Relaxed crystal structures

ZnHfMoO6 (P312), relaxed in r2SCAN:
{"group": "P312", "cell": {"a": 5.062, "c": 4.604}, "sites": [["Zn", "1a", 0, 0, 0], ["Hf", "1d", "1/3", "2/3", 0.5], ["Mo", "1e", "2/3", "1/3", 0], ["O", "6l", 0.3604, 0.0163, 0.7636]]}

ZnHfMoO6 (Pbcn), relaxed in r2SCAN:
{"group": "Pbcn", "cell": {"a": 4.736, "b": 17.151, "c": 5.054}, "sites": [["Zn", "4c", 0, 0.0592, 0.25], ["Mo", "4c", 0, 0.3978, 0.25], ["Hf", "4c", 0, 0.724, 0.25], ["O", "8d", 0.2847, 0.1272, 0.443], ["O", "8d", 0.2542, 0.4597, 0.4017], ["O", "8d", 0.2728, 0.7994, 0.4154]]}

ZnHfMoO6 (P-421m), relaxed in r2SCAN:
{"group": "P-42_1m", "cell": {"a": 4.727, "c": 9.302}, "sites": [["Zn", "2c", 0, 0.5, 0.0946], ["Hf", "2c", 0, 0.5, 0.4204], ["Mo", "2c", 0, 0.5, 0.7729], ["O", "4e", 0.3008, 0.8008, 0.0971], ["O", "4e", 0.3075, 0.8075, 0.4067], ["O", "4e", 0.2825, 0.7825, 0.7439]]}

ZnHfMoO6 (I41/amd), relaxed in r2SCAN:
{"group": "I4_1/amd", "origin": 2, "cell": {"a": 6.274, "c": 24.054}, "sites": [["Hf", "8c", 0, 0, 0], ["Mo", "8e", 0, 0.25, 0.1337], ["Zn", "8e", 0, 0.25, 0.4704], ["O", "16h", 0, 0.0271, 0.0881], ["O", "16h", 0, 0.9645, 0.2493], ["O", "16h", 0, 0.0145, 0.5764]]}

ZnHfMoO6 (P21/c), relaxed in r2SCAN:
{"group": "P2_1/c", "cell": {"a": 5.113, "b": 14.418, "c": 5.573, "beta": 92.64}, "sites": [["Hf", "4e", 0.8058, -0.006, 0.219], ["Mo", "4e", 0.313, 0.159, 0.3397], ["Zn", "4e", 0.779, 0.174, 0.7243], ["O", "4e", 0.4389, 0.0771, 0.1309], ["O", "4e", 0.9233, 0.079, 0.9368], ["O", "4e", 0.0088, 0.0859, 0.4484], ["O", "4e", 0.4516, 0.095, 0.6349], ["O", "4e", 0.1192, 0.2439, 0.1828], ["O", "4e", 0.5969, 0.27, 0.9118]]}

ZnHfMoO6 (P2/c), relaxed in r2SCAN:
{"group": "P2/c", "cell": {"a": 4.758, "b": 34.276, "c": 5.032, "beta": 90.02}, "sites": [["Hf", "2e", 0, 0.0307, 0.25], ["Hf", "2f", 0.5, 0.0561, 0.75], ["Hf", "2f", 0.5, 0.1176, 0.25], ["Hf", "2e", 0, 0.143, 0.75], ["Mo", "2e", 0, 0.2044, 0.25], ["Zn", "2f", 0.5, 0.2253, 0.75], ["Zn", "2f", 0.5, 0.2857, 0.25], ["Mo", "2e", 0, 0.3061, 0.75], ["Mo", "2e", 0, 0.3677, 0.25], ["Zn", "2f", 0.5, 0.388, 0.75], ["Zn", "2f", 0.5, 0.4489, 0.25], ["Mo", "2e", 0, 0.4692, 0.75], ["O", "4g", 0.2696, 0.0686, 0.4177], ["O", "4g", 0.2305, 0.0182, 0.9179], ["O", "4g", 0.2285, 0.1552, 0.4172], ["O", "4g", 0.2704, 0.1052, 0.9168], ["O", "4g", 0.2534, 0.2353, 0.4014], ["O", "4g", 0.215, 0.1916, 0.943], ["O", "4g", 0.2133, 0.3189, 0.4414], ["O", "4g", 0.256, 0.2753, 0.8991], ["O", "4g", 0.2558, 0.3985, 0.3982], ["O", "4g", 0.2132, 0.3548, 0.9412], ["O", "4g", 0.2132, 0.4821, 0.4413], ["O", "4g", 0.2558, 0.4384, 0.8983]]}

ZnHfMoO6 (P-1), relaxed in r2SCAN:
{"group": "P-1", "cell": {"a": 4.76, "b": 5.775, "c": 29.953, "alpha": 90.59, "beta": 90.63, "gamma": 90.29}, "sites": [["Hf", "2i", -0.0041, 0.171, 0.0446], ["Hf", "2i", 0.5046, 0.6747, 0.0442], ["Hf", "2i", 0.0136, 0.8265, 0.133], ["Hf", "2i", 0.4978, 0.3353, 0.1316], ["Mo", "2i", -0.0121, 0.183, 0.218], ["Zn", "2i", 0.5035, 0.7074, 0.2162], ["Mo", "2i", 0.0095, 0.8088, 0.2988], ["Zn", "2i", 0.487, 0.3124, 0.2985], ["Mo", "2i", -0.01, 0.1908, 0.3791], ["Zn", "2i", 0.5033, 0.6942, 0.3794], ["Mo", "2i", 0.0065, 0.8083, 0.4598], ["Zn", "2i", 0.4949, 0.3064, 0.4595], ["O", "2i", 0.2778, 0.3922, 0.0743], ["O", "2i", 0.7272, 0.3905, 0.0136], ["O", "2i", 0.2359, 0.8961, 0.0748], ["O", "2i", 0.7746, 0.8905, 0.0136], ["O", "2i", 0.2977, 0.6165, 0.1609], ["O", "2i", 0.7395, 0.6067, 0.1018], ["O", "2i", 0.2342, 0.1157, 0.165], ["O", "2i", 0.7794, 0.1129, 0.1025], ["O", "2i", 0.2593, 0.3599, 0.2425], ["O", "2i", 0.7702, 0.3853, 0.1891], ["O", "2i", 0.2193, 0.8949, 0.2497], ["O", "2i", 0.796, 0.9075, 0.1894], ["O", "2i", 0.2545, 0.6178, 0.324], ["O", "2i", 0.7469, 0.6358, 0.2722], ["O", "2i", 0.2123, 0.1024, 0.3294], ["O", "2i", 0.7849, 0.1197, 0.268], ["O", "2i", 0.2509, 0.3721, 0.4045], ["O", "2i", 0.7427, 0.3771, 0.3533], ["O", "2i", 0.2158, 0.8932, 0.4102], ["O", "2i", 0.7864, 0.8947, 0.3487], ["O", "2i", 0.2553, 0.6227, 0.4854], ["O", "2i", 0.746, 0.6266, 0.4344], ["O", "2i", 0.2129, 0.1041, 0.4902], ["O", "2i", 0.7814, 0.1054, 0.4287]]}

ZnHfMoO6 (P-1), relaxed in r2SCAN:
{"group": "P-1", "cell": {"a": 28.669, "b": 5.724, "c": 5.024, "alpha": 88.99, "beta": 89.71, "gamma": 91.39}, "sites": [["Hf", "2i", 0, 0.188, 0.2467], ["Hf", "2i", 0.0873, 0.3255, 0.7431], ["Hf", "2i", 0.0877, 0.7021, 0.2496], ["Hf", "2i", 0.1694, 0.2036, 0.2503], ["Zn", "2i", 0.1654, 0.8189, 0.753], ["Mo", "2i", 0.2628, 0.3421, 0.7473], ["Mo", "2i", 0.2541, 0.7112, 0.2466], ["Zn", "2i", 0.3397, 0.1956, 0.241], ["Zn", "2i", 0.3377, 0.8375, 0.7578], ["Mo", "2i", 0.423, 0.3234, 0.7464], ["Mo", "2i", 0.4158, 0.6946, 0.2525], ["Zn", "2i", 0.5007, 0.1799, 0.2402], ["O", "2i", 0.0474, 0.4047, 0.4195], ["O", "2i", 0.0484, 0.6061, 0.9218], ["O", "2i", 0.0398, 0.1031, 0.9233], ["O", "2i", 0.0397, 0.9039, 0.4236], ["O", "2i", 0.1353, 0.1139, 0.5785], ["O", "2i", 0.1375, 0.9196, 0.0856], ["O", "2i", 0.1266, 0.4147, 0.0712], ["O", "2i", 0.1272, 0.6016, 0.5617], ["O", "2i", 0.2237, 0.4119, 0.4267], ["O", "2i", 0.2214, 0.6409, 0.9477], ["O", "2i", 0.2173, 0.1717, 0.9039], ["O", "2i", 0.2165, 0.9058, 0.3997], ["O", "2i", 0.2995, 0.1416, 0.5941], ["O", "2i", 0.2996, 0.8954, 0.1036], ["O", "2i", 0.2952, 0.4157, 0.0496], ["O", "2i", 0.2918, 0.6323, 0.5671], ["O", "2i", 0.385, 0.4027, 0.432], ["O", "2i", 0.3836, 0.6238, 0.9473], ["O", "2i", 0.3777, 0.1407, 0.894], ["O", "2i", 0.378, 0.8903, 0.4054], ["O", "2i", 0.4606, 0.1273, 0.5938], ["O", "2i", 0.4612, 0.8778, 0.1059], ["O", "2i", 0.4552, 0.3956, 0.0513], ["O", "2i", 0.4538, 0.6157, 0.5671]]}

ZnHfMoO6 (Pnc2), relaxed in r2SCAN:
{"group": "Pnc2", "cell": {"a": 5.067, "b": 4.723, "c": 17.11}, "sites": [["Zn", "2a", 0, 0, 0.059], ["Mo", "2b", 0.5, 0, 0.6074], ["Hf", "2a", 0, 0, 0.7213], ["Zn", "2b", 0.5, 0, 0.262], ["Mo", "2a", 0, 0, 0.3819], ["Hf", "2b", 0.5, 0, 0.9399], ["O", "4c", 0.1881, 0.2835, 0.1216], ["O", "4c", 0.6434, 0.2424, 0.0352], ["O", "4c", 0.1683, 0.2164, 0.294], ["O", "4c", 0.668, 0.2795, 0.1925], ["O", "4c", 0.1564, 0.2512, 0.4511], ["O", "4c", 0.6977, 0.2315, 0.3691]]}

ZnHfMoO6 (P-1), relaxed in r2SCAN:
{"group": "P-1", "cell": {"a": 4.766, "b": 5.775, "c": 15.011, "alpha": 88.95, "beta": 91.09, "gamma": 89.51}, "sites": [["Hf", "2i", 0.0166, 0.1738, 0.0884], ["Hf", "2i", 0.4915, 0.6692, 0.0859], ["Mo", "2i", -0.0177, 0.8178, 0.2588], ["Zn", "2i", 0.5044, 0.2942, 0.255], ["Mo", "2i", 0.016, 0.1912, 0.4201], ["Zn", "2i", 0.4838, 0.6887, 0.4192], ["O", "2i", 0.2963, 0.385, 0.1448], ["O", "2i", 0.7338, 0.3946, 0.0274], ["O", "2i", 0.2314, 0.8851, 0.1525], ["O", "2i", 0.7708, 0.8923, 0.0277], ["O", "2i", 0.2579, 0.6408, 0.3074], ["O", "2i", 0.7673, 0.6161, 0.2005], ["O", "2i", 0.2203, 0.1052, 0.3224], ["O", "2i", 0.7967, 0.094, 0.2016], ["O", "2i", 0.2569, 0.3837, 0.4708], ["O", "2i", 0.7485, 0.3617, 0.3666], ["O", "2i", 0.2112, 0.8967, 0.4811], ["O", "2i", 0.7832, 0.8775, 0.3582]]}
